Relaxed crystal structures

SrCaSi3 (Cmcm), relaxed in r2SCAN:
{"group": "Cmcm", "cell": {"a": 4.671, "b": 25.048, "c": 3.949}, "sites": [["Sr", "4c", 0, 0.0732, 0.25], ["Ca", "4c", 0, 0.7973, 0.25], ["Si", "4c", 0, 0.3789, 0.25], ["Si", "4c", 0, 0.4751, 0.25], ["Si", "4c", 0, 0.6755, 0.25]]}

SrCaSi3 (Cmcm), relaxed in LDA:
{"group": "Cmcm", "cell": {"a": 4.524, "b": 24.65, "c": 3.894}, "sites": [["Sr", "4c", 0, 0.0733, 0.25], ["Ca", "4c", 0, 0.797, 0.25], ["Si", "4c", 0, 0.3789, 0.25], ["Si", "4c", 0, 0.4748, 0.25], ["Si", "4c", 0, 0.6761, 0.25]]}

Tb3Pt2Si3 (Cmcm), relaxed in r2SCAN:
{"group": "Cmcm", "cell": {"a": 4.272, "b": 10.352, "c": 14.241}, "sites": [["Tb", "4c", 0, 0.1244, 0.25], ["Tb", "8f", 0, 0.4039, 0.1099], ["Pt", "8f", 0, 0.3101, 0.602], ["Si", "4c", 0, 0.8272, 0.25], ["Si", "8f", 0, 0.112, 0.0352]]}
